Relaxed point defects in Zn6VP3O16 (P1)

Each is one defect in a periodic cell, named by the atoms that it adds and removes. Nearby atoms may have rearranged, and its site needn't be the most stable one. Unless it was free, the lattice is the bulk crystal's, which may come from another functional.

V in place of one O atom (O47P9V4Zn18, charge +4, atomic moments summing to 0.9 μB), loosely relaxed in r2SCAN:
78
Lattice="-5.3471 -8.2924 0.0195 2.5834 -6.0055 7.6155 -8.0379 2.3235 7.6209" pbc="T T T"
O -2.978 -4.484 1.576
O -4.623 -8.992 1.705
O -5.728 -5.149 2.668
O -1.532 -1.479 2.696
V -2.28 -5.388 2.89
P -5.272 -9.618 2.954
O -3.059 -6.953 3.137
O -4.628 -2.442 3.135
O 0.694 -2.68 3.273
O -7.371 -7.213 3.577
O -5.132 -0.174 4.058
V -6.869 -8.621 4.337
O -7.83 -4.454 4.271
O -2.727 -4.603 4.365
Zn -3.828 -3.097 4.764
Zn -3.799 -6.48 4.855
Zn -3.32 -11.234 4.951
O -2.721 -9.456 5.341
O -2.875 -1.38 5.274
O 0.187 -5.628 5.411
O -5.404 -5.745 5.528
O -10.551 -5.603 5.614
Zn -5.088 0.823 5.627
O -4.951 -3.392 6.318
O -4.69 -11.651 6.365
O -2.859 -7.198 6.389
O -10.08 -3.302 6.412
O -6.33 -8.837 6.459
P -2.399 -8.663 6.59
O -8.551 -7.608 6.626
P -0.026 -4.744 6.606
P -7.634 -0.557 6.612
P -7.868 -8.976 6.673
P -5.562 -4.791 6.704
P -10.735 -4.662 6.789
O -6.107 -0.392 6.928
O -0.941 -8.626 7.078
O -6.992 -4.59 7.141
O -1.448 -4.496 7.053
Zn -5.009 -10.094 7.519
Zn -10.258 -1.68 7.462
Zn -5.019 -1.914 7.605
Zn -2.822 -5.65 7.698
O -8.339 -9.817 7.842
O -3.245 -9.283 7.776
Zn -8.16 -5.95 7.752
O 0.757 -5.402 7.852
O -4.715 -5.295 7.925
O -8.358 -1.107 7.89
O -9.969 -5.27 8.026
Zn -0.142 -6.647 8.973
O -5.669 -10.82 9.225
Zn -2.199 -9.795 9.322
O -1.982 -6.495 9.259
O -5.724 -2.385 9.281
O -7.292 -6.698 9.354
Zn -7.533 -1.87 9.542
Zn -10.714 -6.153 9.646
Zn -7.502 -10.262 9.68
Zn -5.481 -6.018 9.654
O -9.516 -7.542 10.097
O -4.186 -7.346 10.08
O -3.273 -3.407 10.134
O -8.677 -3.212 10.229
P -2.766 -7.082 10.508
V -4.743 -11.383 10.619
P -8.085 -7.32 10.569
V -4.861 -3.124 10.648
O -7.426 -8.713 10.844
O -5.665 -4.631 10.998
O -7.923 -6.475 11.81
O -10.344 -10.357 11.959
Zn -7.015 -4.899 12.399
Zn -6.305 -8.966 12.472
O -5.3 -7.447 13.047
O -5.615 -5.142 13.961
O -9.589 -10.423 14.841
Zn -10.753 -11.871 15.152

V in place of one Zn atom (O48P9V4Zn17, charge +3), loosely relaxed in r2SCAN:
78
Lattice="-5.3471 -8.2924 0.0195 2.5834 -6.0055 7.6155 -8.0379 2.3235 7.6209" pbc="T T T"
O -3.069 -4.765 1.633
O -4.603 -8.825 1.715
Zn -4.908 -4.129 1.948
O -1.484 -1.347 2.505
O -5.898 -5.601 2.594
P -5.395 -9.481 2.875
V -2.199 -5.393 3
O -4.716 -2.645 3.196
O 0.614 -2.526 3.216
O -8.271 -6.909 3.409
O -3.014 -7.047 3.618
O -5.217 -8.482 4.109
O -5.225 -0.426 4.194
O -2.421 -4.35 4.252
O -7.716 -4.318 4.299
Zn -3.601 -11.243 4.846
Zn -9.622 -7.184 4.83
Zn -3.556 -2.887 4.771
V -4.009 -7.472 4.935
O -2.513 -1.426 5.31
O -3.144 -9.288 5.367
O 0.203 -5.623 5.449
O -4.864 -6.002 5.49
O -4.756 -3.568 6.242
O -4.773 -11.623 6.367
O -8.395 -7.543 6.407
O -10.093 -3.331 6.371
O -2.961 -7.323 6.549
P -7.69 -8.912 6.593
P -5.312 -4.943 6.648
P -0.053 -4.742 6.644
P -7.675 -0.554 6.65
P -2.459 -8.817 6.716
P -10.709 -4.727 6.68
O -6.786 -4.934 6.822
O -0.984 -8.885 6.856
O -6.228 -8.675 6.974
O -1.506 -4.524 7.027
O -6.213 -0.474 7.062
Zn -4.969 -1.88 7.465
Zn -2.811 -14.181 7.564
Zn -5.113 -10.111 7.577
Zn -8.1 -6.063 7.636
Zn -10.293 -1.806 7.569
O -8.434 -9.638 7.78
O -3.189 -9.526 7.86
Zn -2.699 -5.705 7.858
O -4.611 -5.42 7.94
O -9.901 -5.292 7.938
O 0.694 -5.319 7.907
O -8.478 -1.147 7.889
O -5.751 -2.451 9.158
O -5.802 -10.68 9.26
O -7.343 -6.578 9.377
O -1.937 -6.617 9.374
Zn -10.75 -6.227 9.39
Zn -7.615 -10.053 9.547
Zn -7.5 -1.742 9.481
Zn -0.112 -5.942 9.621
Zn -5.468 -6.087 9.717
O -4.191 -7.453 10.043
O -3.288 -3.273 10.126
O -9.574 -7.447 10.159
O -8.633 -3.152 10.192
V -4.947 -11.376 10.636
P -8.132 -7.199 10.595
P -2.781 -7.249 10.557
V -4.899 -3.074 10.585
O -7.482 -8.588 10.866
O -5.627 -4.617 10.978
O -10.474 -10.245 11.848
O -8.014 -6.311 11.804
Zn -6.302 -8.935 12.448
Zn -6.914 -4.883 12.456
O -5.399 -7.369 13.037
O -7.911 -11.632 13.115
O -5.665 -5.132 14.029
O -9.56 -10.539 14.752

V in place of one Zn atom (O48P9V4Zn17, charge +2, atomic moments summing to 0.9 μB), loosely relaxed in r2SCAN:
78
Lattice="-5.3471 -8.2924 0.0195 2.5834 -6.0055 7.6155 -8.0379 2.3235 7.6209" pbc="T T T"
O -3.073 -4.745 1.636
O -4.565 -8.904 1.684
Zn -4.898 -4.116 1.938
O -1.477 -1.394 2.431
O -5.902 -5.585 2.588
P -5.393 -9.514 2.845
V -2.236 -5.421 3.016
O -4.729 -2.642 3.207
O 0.583 -2.569 3.224
O -8.268 -6.918 3.384
O -2.999 -7.049 3.503
O -5.249 -8.502 4.04
O -5.22 -0.411 4.188
O -2.454 -4.381 4.282
O -7.732 -4.343 4.309
Zn -3.598 -11.217 4.84
Zn -9.602 -7.18 4.825
Zn -3.573 -2.911 4.793
V -4.088 -7.45 4.932
O -3.104 -9.322 5.346
O -2.534 -1.421 5.302
O -4.887 -5.894 5.532
O -10.498 -5.643 5.509
O 0.204 -5.633 5.461
O -4.773 -3.491 6.287
O -4.766 -11.634 6.371
O -8.352 -7.516 6.385
O -10.101 -3.348 6.375
P -7.68 -8.901 6.576
O -2.973 -7.342 6.552
P -7.679 -0.583 6.643
P -2.457 -8.825 6.683
P -5.316 -4.89 6.671
P -0.038 -4.752 6.657
P -10.709 -4.747 6.697
O -0.978 -8.884 6.848
O -6.212 -8.689 6.948
O -6.79 -4.843 6.908
O -6.22 -0.476 7.042
O -1.485 -4.539 7.061
Zn -4.976 -1.86 7.494
Zn -2.788 -14.231 7.577
Zn -5.085 -10.11 7.571
Zn -8.096 -6.036 7.638
Zn -10.311 -1.815 7.573
O -8.43 -9.601 7.775
O -3.176 -9.536 7.848
Zn -2.707 -5.758 7.813
O -9.907 -5.309 7.949
O 0.723 -5.328 7.912
O -8.472 -1.197 7.875
O -4.596 -5.354 7.97
O -5.762 -2.414 9.195
O -5.797 -10.667 9.255
O -7.309 -6.586 9.363
O -1.937 -6.622 9.37
Zn -7.612 -10.04 9.526
Zn -7.555 -1.785 9.514
Zn -10.738 -6.069 9.558
Zn -0.103 -5.972 9.615
Zn -5.45 -6.05 9.696
O -4.194 -7.438 10.047
O -9.548 -7.431 10.109
O -3.287 -3.24 10.14
O -8.661 -3.211 10.201
V -4.949 -11.378 10.628
P -8.117 -7.2 10.571
P -2.781 -7.243 10.556
V -4.9 -3.053 10.603
O -7.473 -8.593 10.855
O -5.62 -4.604 10.989
O -7.994 -6.323 11.787
O -10.469 -10.243 11.881
Zn -6.315 -8.95 12.449
Zn -6.923 -4.888 12.452
O -5.391 -7.394 13.022
O -5.69 -5.167 14.028
O -9.563 -10.561 14.761

P in place of one O atom (O47P10V3Zn18, charge +1), loosely relaxed in r2SCAN:
78
Lattice="-5.3471 -8.2924 0.0195 2.5834 -6.0055 7.6155 -8.0379 2.3235 7.6209" pbc="T T T"
O -4.606 -8.859 1.713
O -2.904 -4.666 1.684
Zn -4.78 -4.07 1.843
O -1.465 -1.472 2.359
O -5.829 -5.522 2.509
P -5.415 -9.486 2.91
O -4.673 -2.583 3.129
V -2.443 -5.435 3.198
O 0.664 -2.531 3.222
O -3.102 -7.02 3.339
O -8.193 -6.939 3.286
O -5.383 -8.615 4.134
O -5.21 -0.362 4.095
O -7.734 -4.347 4.241
O -2.848 -4.533 4.513
Zn -9.548 -7.152 4.736
Zn -3.463 -11.193 4.782
Zn -4.356 -7.225 4.9
Zn -3.747 -2.854 4.852
O 0.16 -5.514 5.311
O -2.567 -1.458 5.342
O -2.593 -9.625 5.353
O -5.289 -5.674 5.505
O -10.405 -5.625 5.523
O -4.797 -11.566 6.304
O -4.951 -3.332 6.346
O -8.358 -7.509 6.357
O -2.954 -7.42 6.376
O -10.095 -3.333 6.413
P -7.7 -8.9 6.588
P -2.321 -8.828 6.603
P -0.093 -4.633 6.608
P -10.681 -4.751 6.719
P -5.481 -4.762 6.689
P -7.661 -0.616 6.717
O -6.253 -8.683 7.001
O -0.869 -8.693 7.024
O -1.541 -4.522 6.979
O -6.202 -0.406 7.049
O -6.907 -4.641 7.19
Zn -4.965 -9.984 7.527
Zn -2.772 -14.253 7.606
Zn -8.109 -6.054 7.636
Zn -2.77 -5.884 7.596
Zn -5 -1.791 7.6
Zn -10.276 -1.747 7.575
O 0.681 -5.36 7.739
O -8.459 -9.557 7.806
O -3.096 -9.493 7.806
O -4.609 -5.289 7.898
O -9.909 -5.313 7.984
O -8.381 -1.28 7.95
O -5.706 -10.716 9.157
O -1.962 -6.556 9.269
O -5.738 -2.437 9.263
Zn -7.519 -10.127 9.438
O -7.314 -6.613 9.392
Zn -5.427 -6.093 9.522
Zn -0.086 -6.062 9.545
Zn -10.767 -6.09 9.623
Zn -7.576 -1.809 9.704
O -4.177 -7.462 9.981
O -9.536 -7.486 10.087
O -3.218 -3.229 10.175
P -2.764 -7.205 10.464
V -4.874 -11.384 10.567
P -8.104 -7.323 10.561
V -4.841 -3.132 10.615
O -7.437 -8.71 10.788
O -5.378 -4.774 10.964
P -8.234 -3.45 11.258
O -7.943 -6.571 11.863
O -10.508 -10.424 11.953
Zn -6.663 -5.258 12.331
Zn -6.324 -8.986 12.464
O -5.392 -7.413 13.08
O -5.759 -5.224 14.088
O -9.553 -10.597 14.731

P in place of one O atom (O47P10V3Zn18, charge +3), loosely relaxed in r2SCAN:
78
Lattice="-5.3471 -8.2924 0.0195 2.5834 -6.0055 7.6155 -8.0379 2.3235 7.6209" pbc="T T T"
O -2.974 -4.684 1.537
O -4.714 -8.957 1.768
O -1.614 -1.822 1.972
O -5.805 -5.173 2.73
P -0.306 -1.504 2.663
V -2.244 -5.443 2.949
O -4.658 -2.585 3.147
O 0.427 -2.717 3.228
O -7.286 -7.47 3.357
O -3.114 -6.936 3.35
O -2.434 -4.349 4.216
O -4.848 -0.385 4.217
P -6.253 -8.314 4.251
O -7.964 -4.644 4.317
Zn -4.047 -3.521 4.736
Zn -3.597 -11.271 4.864
Zn -4.305 -7.094 4.918
O -2.955 -9.507 5.284
O -7.197 -9.203 5.255
O 0.189 -5.586 5.396
O -5.059 -5.377 5.476
O -10.605 -5.644 5.636
Zn -4.941 0.817 5.636
O -4.883 -11.592 6.344
O -3.033 -7.357 6.422
O -10.121 -3.342 6.406
P -2.472 -8.804 6.546
O -4.881 -3.224 6.472
O -8.336 -7.427 6.598
P -0.095 -4.738 6.606
P -7.63 -0.607 6.553
P -7.47 -8.676 6.783
P -10.791 -4.691 6.805
P -5.451 -4.653 6.778
O -0.991 -8.763 6.868
O -6.125 -0.329 6.89
O -6.917 -4.564 7.103
O -1.529 -4.617 7.063
O -6.099 -8.509 7.39
Zn -10.272 -1.68 7.485
O -8.264 -9.726 7.589
Zn -4.902 -1.68 7.645
Zn -4.998 -10.139 7.654
Zn -2.831 -5.859 7.675
O -3.179 -9.48 7.785
Zn -8.169 -5.794 7.835
O 0.741 -5.312 7.834
O -8.322 -1.249 7.8
O -4.683 -5.28 7.98
O -10.03 -5.285 8.058
O -5.724 -10.998 9.272
Zn -2.136 -9.936 9.33
O -1.998 -6.528 9.342
Zn -0.138 -6.274 9.257
O -5.733 -2.277 9.258
O -7.281 -6.58 9.397
Zn -7.502 -10.189 9.522
Zn -7.605 -1.984 9.499
Zn -5.435 -6.005 9.711
Zn -10.818 -6.102 9.761
O -9.51 -7.469 10.058
O -3.294 -3.27 10.124
O -8.659 -3.403 10.176
O -4.152 -7.284 10.281
P -8.083 -7.275 10.56
P -2.689 -7.161 10.614
V -4.889 -3.029 10.632
V -4.804 -11.534 10.659
O -7.416 -8.682 10.773
O -5.679 -4.547 10.99
O -7.933 -6.484 11.835
O -10.416 -10.267 11.944
Zn -7.054 -4.876 12.381
Zn -6.329 -9.02 12.455
O -5.248 -7.501 12.974
O -5.7 -5.221 13.94
O -9.651 -10.484 14.841
Zn -5.47 -3.659 15.123

P in place of one O atom (O47P10V3Zn18, charge +5), loosely relaxed in r2SCAN:
78
Lattice="-5.3471 -8.2924 0.0195 2.5834 -6.0055 7.6155 -8.0379 2.3235 7.6209" pbc="T T T"
O -4.591 -8.786 1.681
O -2.538 -4.717 2.14
Zn -4.598 -4.248 2.051
O -1.469 -1.337 2.309
O -5.839 -5.543 2.64
P -5.456 -9.32 2.911
O -8.282 -6.889 3.137
O -4.503 -2.699 3.232
O 0.585 -2.406 3.239
O -2.743 -7.02 3.621
V -2.126 -5.462 3.702
O -5.404 -8.404 4.086
O -5.152 -0.501 4.189
O -7.809 -4.461 4.446
Zn -9.549 -7.193 4.59
Zn -3.62 -11.214 4.812
O -3.115 -4.743 4.785
Zn -3.693 -2.894 4.989
O -0.532 -5.535 5.073
Zn -4.463 -7.245 5.201
O -2.577 -9.74 5.4
O -2.334 -1.678 5.416
O -10.126 -5.647 5.642
O -5.566 -5.74 5.804
O -8.129 -7.606 6.088
O -4.909 -11.716 6.258
P -0.343 -4.732 6.449
P -7.489 -8.958 6.537
O -2.972 -7.565 6.516
O -4.98 -3.36 6.519
P -7.724 -0.572 6.515
P -2.299 -8.977 6.666
P -10.67 -4.713 6.72
P -5.411 -4.772 6.929
O -0.78 -8.755 6.959
O -6.045 -8.741 6.979
Zn -8.356 -6.016 7.04
O -1.667 -4.476 7.127
O -6.3 -0.309 7.058
O 0.494 -5.702 7.378
Zn -4.862 -1.563 7.421
Zn -4.854 -10.161 7.607
Zn -2.698 -5.992 7.679
O -6.874 -4.62 7.684
O -8.346 -9.412 7.799
O -8.429 -1.238 7.772
O -2.904 -9.715 7.9
Zn -10.249 -1.893 7.854
O -9.885 -5.19 8.026
O -4.518 -5.353 8.05
O -5.62 -2.04 9.195
Zn -7.14 -0.865 9.157
O -5.685 -10.524 9.302
O -1.959 -6.685 9.342
O -7.355 -6.347 9.315
Zn -0.12 -6 9.422
P -7.282 -4.624 9.375
Zn -7.519 -9.99 9.495
Zn -5.266 -6.501 9.53
Zn -10.801 -5.88 9.647
O -4.084 -7.742 10.14
O -9.583 -7.346 10.067
O -5.909 -4.603 10.178
O -3.305 -3.018 10.343
V -4.964 -2.96 10.502
P -2.663 -7.371 10.562
P -8.208 -7.107 10.613
V -4.892 -11.34 10.653
O -7.414 -8.404 10.808
O -8.03 -6.066 11.671
O -5.457 -2.249 11.911
Zn -6.318 -8.966 12.467
O -5.284 -7.424 12.911
Zn -7.76 -5.175 13.36
O -5.847 -5.205 13.909
O -7.582 -9.273 14.027
O -9.564 -10.681 14.61
Zn -5.511 -3.667 15.111

P in place of one O atom (O47P10V3Zn18, charge -1), loosely relaxed in r2SCAN:
78
Lattice="-5.3471 -8.2924 0.0195 2.5834 -6.0055 7.6155 -8.0379 2.3235 7.6209" pbc="T T T"
O -3.073 -4.657 1.612
O -4.586 -8.913 1.725
Zn -4.86 -4.024 1.933
O -1.473 -1.487 2.385
O -5.902 -5.468 2.614
P -5.398 -9.569 2.9
V -2.353 -5.444 3.033
O 0.606 -2.662 3.165
O -4.676 -2.585 3.279
O -8.22 -6.92 3.38
O -3.22 -6.914 3.384
O -5.23 -0.296 4.135
O -5.313 -8.747 4.163
O -2.335 -4.35 4.326
O -7.811 -4.341 4.322
Zn -3.62 -11.289 4.821
Zn -4.389 -7.27 4.918
Zn -9.536 -7.14 4.864
Zn -3.485 -2.949 4.867
O -2.709 -9.702 5.403
O -2.697 -1.27 5.367
O -5.145 -5.623 5.499
O 0.204 -5.669 5.616
O -4.827 -11.629 6.392
O -3.017 -7.471 6.417
O -10.163 -3.369 6.425
O -4.747 -3.347 6.389
O -8.286 -7.332 6.459
P -2.398 -8.888 6.634
P -7.714 -8.762 6.63
P -10.796 -4.789 6.628
P -7.683 -0.552 6.563
P -5.369 -4.75 6.708
P -0.042 -4.745 6.763
O -6.236 -8.675 6.982
O -0.941 -8.747 7.005
O -6.226 -0.344 6.964
O -6.808 -4.579 7.134
O -1.489 -4.587 7.199
Zn -5.027 -10.048 7.545
Zn -5.011 -1.714 7.492
Zn -10.3 -1.755 7.58
Zn -2.732 -5.965 7.659
O -8.474 -9.437 7.836
O -10.072 -5.486 7.831
O -8.446 -1.154 7.812
O -3.162 -9.514 7.863
Zn -8.127 -5.764 7.882
O -4.58 -5.345 7.938
O 0.772 -5.256 8.012
O -5.765 -10.648 9.229
O -5.688 -2.326 9.194
O -1.921 -6.626 9.347
O -7.217 -6.785 9.37
Zn -7.592 -10.089 9.458
Zn -7.619 -1.869 9.506
Zn -5.397 -6.089 9.628
Zn -0.074 -6.032 9.654
Zn -10.76 -5.926 9.658
O -4.149 -7.472 10.048
O -9.524 -7.329 10.13
P -8.419 -3.882 10.071
O -3.238 -3.269 10.098
V -4.949 -11.35 10.633
P -8.082 -7.297 10.593
P -2.744 -7.211 10.56
V -4.855 -3.074 10.553
O -7.577 -8.744 10.88
O -5.503 -4.659 10.924
O -10.48 -10.344 11.88
O -7.801 -6.52 11.856
Zn -7.125 -4.721 12.115
Zn -6.397 -8.941 12.494
O -7.939 -11.582 12.984
O -5.282 -7.486 13.005
O -5.755 -5.183 13.889
O -9.665 -10.632 14.642
Zn -5.5 -3.748 15.189

P in place of one O atom (O47P10V3Zn18, charge +2, atomic moments summing to 0.9 μB), loosely relaxed in r2SCAN:
78
Lattice="-5.3471 -8.2924 0.0195 2.5834 -6.0055 7.6155 -8.0379 2.3235 7.6209" pbc="T T T"
O -2.928 -4.663 1.519
O -4.709 -8.963 1.773
O -1.619 -1.792 1.946
O -5.618 -5.302 2.739
P -0.316 -1.509 2.656
V -2.25 -5.435 2.944
O -4.683 -2.604 3.088
V -7.264 -5.489 3.181
O 0.41 -2.736 3.206
O -3.091 -6.94 3.35
O -7.294 -7.523 3.39
O -2.493 -4.361 4.216
O -4.86 -0.423 4.207
P -6.256 -8.351 4.259
O -8.047 -4.628 4.423
Zn -4.189 -3.619 4.653
Zn -3.632 -11.26 4.857
Zn -4.326 -7.098 4.89
O -2.937 -9.506 5.243
O -7.175 -9.251 5.278
O 0.207 -5.557 5.386
O -5.111 -5.405 5.514
Zn -4.899 0.818 5.596
O -10.67 -5.664 5.662
O -4.889 -11.572 6.349
O -3.036 -7.354 6.391
O -10.151 -3.339 6.408
P -2.466 -8.8 6.509
O -4.898 -3.229 6.456
P -7.623 -0.583 6.541
O -8.335 -7.455 6.584
P -0.093 -4.72 6.605
P -7.45 -8.698 6.793
O -0.981 -8.743 6.815
P -10.81 -4.687 6.816
P -5.457 -4.647 6.811
O -6.115 -0.33 6.87
O -1.534 -4.621 7.038
O -6.909 -4.55 7.185
O -6.085 -8.485 7.389
Zn -10.273 -1.652 7.459
O -8.245 -9.731 7.61
Zn -4.869 -1.676 7.632
Zn -4.993 -10.145 7.741
O -3.158 -9.48 7.745
Zn -2.818 -5.871 7.658
Zn -8.174 -5.825 7.802
O 0.727 -5.309 7.828
O -8.316 -1.238 7.782
O -4.656 -5.26 7.997
O -10.023 -5.28 8.056
O -5.725 -2.265 9.24
O -5.682 -10.995 9.289
Zn -2.155 -10.029 9.291
O -1.989 -6.52 9.331
Zn -0.132 -6.173 9.329
O -7.287 -6.582 9.385
Zn -7.602 -1.988 9.472
Zn -7.391 -10.246 9.605
Zn -5.445 -6 9.71
Zn -10.824 -6.093 9.751
O -9.521 -7.462 10.04
O -4.156 -7.276 10.248
O -8.651 -3.381 10.207
O -3.306 -3.251 10.155
P -8.096 -7.268 10.55
P -2.691 -7.176 10.582
V -4.9 -3.011 10.629
O -7.441 -8.664 10.793
O -5.691 -4.535 10.979
O -7.96 -6.445 11.809
O -10.444 -10.255 11.943
Zn -7.058 -4.861 12.38
Zn -6.322 -9.013 12.463
O -5.273 -7.455 12.954
O -5.69 -5.191 13.948
O -9.661 -10.468 14.879
Zn -5.488 -3.638 15.155

P in place of one O atom (O47P10V3Zn18, charge +4, atomic moments summing to 0.8 μB), loosely relaxed in r2SCAN:
78
Lattice="-5.3471 -8.2924 0.0195 2.5834 -6.0055 7.6155 -8.0379 2.3235 7.6209" pbc="T T T"
O -4.55 -9.014 1.723
O -2.878 -4.693 1.743
Zn -4.763 -4.193 1.964
O -1.462 -1.409 2.457
O -5.925 -5.483 2.797
P -5.422 -9.407 3.007
V -2.279 -5.466 3.216
O -2.816 -7.1 3.34
O -8.336 -6.86 3.296
O -4.551 -2.758 3.314
O 0.543 -2.512 3.386
O -5.34 -8.415 4.118
O -5.251 -0.53 4.197
O -2.734 -4.685 4.626
Zn -9.706 -7.258 4.718
O -7.895 -4.56 4.743
Zn -4.219 -7.107 4.897
Zn -3.651 -11.293 4.959
Zn -3.486 -2.973 4.972
O -2.63 -9.735 5.384
O -2.39 -1.519 5.422
O -0.041 -5.606 5.577
O -5.389 -5.738 5.778
O -8.242 -7.494 6.164
O -2.929 -7.487 6.414
Zn -8.12 -5.608 6.429
O -4.832 -11.615 6.503
O -4.81 -3.389 6.537
P -7.759 -0.575 6.511
P -2.336 -8.918 6.607
P -7.589 -8.842 6.589
P -10.743 -4.768 6.616
P -0.119 -4.706 6.809
O -0.812 -8.731 6.883
P -5.247 -4.801 6.931
O -6.316 -0.329 6.949
O -6.175 -8.637 7.115
O -1.524 -4.489 7.35
Zn -4.943 -1.582 7.415
Zn 2.528 -6.042 7.623
O -6.739 -4.646 7.635
Zn -10.324 -1.887 7.607
Zn -4.952 -10.02 7.688
Zn -2.576 -6.031 7.685
O -8.438 -1.318 7.749
O -8.454 -9.386 7.804
O -9.769 -5.281 7.752
O -2.992 -9.563 7.873
O 0.723 -5.362 7.965
O -4.405 -5.389 8.078
O -5.743 -2.039 9.184
O -7.274 -6.395 9.312
P -7.27 -4.701 9.283
Zn -7.332 -0.962 9.271
Zn -7.584 -9.997 9.44
O -1.924 -6.757 9.402
Zn -10.732 -5.996 9.403
O -5.702 -10.454 9.47
Zn -5.215 -6.492 9.552
Zn -0.103 -6.031 9.653
O -9.532 -7.407 9.954
O -4.088 -7.808 10.127
O -5.934 -4.602 10.16
O -3.376 -3.049 10.195
P -8.185 -7.137 10.541
V -5.015 -2.947 10.47
P -2.678 -7.431 10.597
V -4.967 -11.332 10.796
O -7.406 -8.446 10.76
O -8.068 -6.136 11.639
O -5.391 -2.22 11.906
Zn -6.383 -8.938 12.401
O -5.408 -7.376 12.877
O -7.91 -11.651 13.017
Zn -7.758 -5.17 13.26
O -7.683 -9.321 13.874
O -5.904 -5.212 14.005
O -9.566 -10.702 14.775

P in place of one O atom (O47P10V3Zn18, charge -2, atomic moments summing to 0.9 μB), loosely relaxed in r2SCAN:
78
Lattice="-5.3471 -8.2924 0.0195 2.5834 -6.0055 7.6155 -8.0379 2.3235 7.6209" pbc="T T T"
O -3.05 -4.671 1.631
O -4.615 -8.982 1.66
Zn -4.829 -4.078 1.878
O -1.496 -1.544 2.348
O -5.872 -5.499 2.628
P -5.431 -9.572 2.867
V -2.461 -5.487 3.171
O -4.699 -2.618 3.237
O 0.622 -2.627 3.179
O -3.187 -7.1 3.326
O -8.24 -6.923 3.327
O -5.401 -8.684 4.08
O -5.197 -0.326 4.093
O -7.799 -4.357 4.296
O -2.48 -4.461 4.531
Zn -3.62 -11.323 4.805
Zn -3.548 -2.959 4.843
Zn -4.381 -7.267 4.855
Zn -9.526 -7.14 4.851
O -2.538 -1.439 5.339
O -2.745 -9.717 5.381
O -5.204 -5.663 5.495
O 0.134 -5.81 5.781
O -8.305 -7.464 6.321
O -4.828 -11.687 6.371
O -3.014 -7.491 6.39
O -10.092 -3.378 6.434
O -4.804 -3.361 6.355
P -7.646 -0.542 6.533
P -2.401 -8.911 6.61
P -7.672 -8.817 6.552
P -10.729 -4.794 6.681
P -5.415 -4.766 6.685
P -0.041 -4.775 6.837
O -0.941 -8.801 6.973
O -6.2 -8.68 6.95
O -6.189 -0.366 6.952
O -6.847 -4.584 7.106
O -1.464 -4.572 7.33
Zn -5.029 -10.071 7.497
Zn -4.945 -1.722 7.474
Zn -2.745 -5.968 7.596
Zn -10.274 -1.771 7.636
O -8.415 -9.505 7.783
O -3.167 -9.535 7.839
O -8.41 -1.134 7.783
O -9.987 -5.441 7.895
O -4.594 -5.342 7.91
O 0.831 -5.21 8.078
Zn -8.119 -4.995 8.473
O -5.717 -10.644 9.209
O -5.583 -2.311 9.193
O -1.931 -6.662 9.297
Zn -7.555 -10.087 9.423
O -7.259 -6.694 9.371
Zn -7.528 -1.805 9.463
Zn -10.78 -6.089 9.616
Zn -5.409 -6.126 9.582
Zn -0.084 -6.071 9.645
O -4.158 -7.49 10.021
O -9.508 -7.428 10.158
O -3.168 -3.232 10.19
P -8.327 -3.697 10.328
P -2.746 -7.239 10.519
V -4.927 -11.369 10.611
P -8.059 -7.294 10.586
V -4.812 -3.094 10.57
O -7.468 -8.72 10.83
O -5.408 -4.701 10.891
O -10.51 -10.417 11.928
O -7.805 -6.536 11.868
Zn -7.098 -4.713 12.11
Zn -6.36 -8.946 12.486
O -7.942 -11.619 13.049
O -5.25 -7.475 12.976
O -5.689 -5.163 13.848
O -9.599 -10.612 14.702
Zn -5.479 -3.718 15.15

P in place of one Zn atom (O48P10V3Zn17, charge +3), loosely relaxed in r2SCAN:
78
Lattice="-5.3471 -8.2924 0.0195 2.5834 -6.0055 7.6155 -8.0379 2.3235 7.6209" pbc="T T T"
O -3.077 -4.714 1.627
O -4.545 -8.686 1.807
Zn -4.926 -4.046 1.879
O -5.922 -5.535 2.53
O -1.348 -1.109 2.825
P -5.229 -9.333 3.038
V -2.185 -5.323 2.989
O -4.647 -2.579 3.152
O 0.741 -2.415 3.29
O -8.271 -6.865 3.447
O -3.048 -6.873 3.691
O -7.699 -4.232 4.24
O -2.322 -4.231 4.209
O -4.894 -8.382 4.349
O -5.247 -0.454 4.323
Zn -3.543 -2.872 4.753
Zn -3.535 -11.482 4.933
Zn -9.62 -7.173 4.855
P -3.947 -7.236 4.851
O -4.782 -6.022 5.35
O -2.494 -9.961 5.384
O -2.543 -1.422 5.378
O 0.113 -5.696 5.487
O -3.169 -7.681 6.109
O -4.711 -3.623 6.227
O -4.831 -11.706 6.38
O -8.484 -7.562 6.47
P -2.393 -9.062 6.569
P -5.225 -5.022 6.601
P -10.715 -4.689 6.586
P -7.77 -8.926 6.671
O -6.702 -5.063 6.714
P -0.14 -4.812 6.684
P -7.701 -0.467 6.734
O -1.014 -8.687 7.026
O -6.336 -8.697 7.126
O -1.585 -4.589 7.064
O -6.244 -0.364 7.218
Zn -5.069 -1.908 7.401
Zn -2.846 -14.104 7.634
Zn -5.132 -10.133 7.554
Zn -8.083 -6.024 7.589
Zn -10.341 -1.722 7.553
O -8.561 -9.668 7.82
O -3.239 -9.532 7.779
O -9.925 -5.335 7.817
O -4.535 -5.517 7.879
O 0.634 -5.371 7.949
O -8.538 -1.014 7.965
Zn -2.736 -4.86 8.537
Zn -10.73 -6.576 9.026
O -5.887 -2.541 9.075
O -5.885 -10.743 9.229
O -7.381 -6.622 9.33
O -2.01 -6.424 9.497
Zn -7.672 -10.058 9.56
Zn -5.496 -6.249 9.573
Zn -7.546 -1.626 9.554
Zn -0.108 -5.974 9.691
O -3.337 -3.456 9.821
O -9.577 -7.532 10.1
O -4.198 -7.477 10.149
O -8.62 -3.123 10.166
V -4.983 -3.232 10.417
V -4.961 -11.339 10.614
P -8.157 -7.236 10.563
P -2.787 -7.204 10.626
O -7.481 -8.614 10.862
O -5.694 -4.74 10.861
O -5.15 -2.176 11.689
O -8.025 -6.344 11.766
Zn -6.949 -4.904 12.45
Zn -6.277 -8.872 12.456
O -7.878 -11.524 12.969
O -5.352 -7.349 13.153
O -7.514 -9.28 13.989
O -5.665 -5.053 14.033
O -9.579 -10.548 14.636
